Relaxed crystal structures

FeCr5S8 (C2/m), relaxed in r2SCAN:
{"group": "C2/m", "cell": {"a": 12.783, "b": 3.461, "c": 12.107, "beta": 117.66}, "sites": [["Fe", "2a", 0, 0, 0], ["Cr", "2c", 0, 0, 0.5], ["Cr", "4i", 0.2583, 0, 0.1333], ["Cr", "4i", 0.2673, 0, 0.6428], ["S", "4i", 0.3654, 0, 0.0137], ["S", "4i", 0.3663, 0, 0.5105], ["S", "4i", 0.1245, 0, 0.2224], ["S", "4i", 0.1307, 0, 0.727]]}
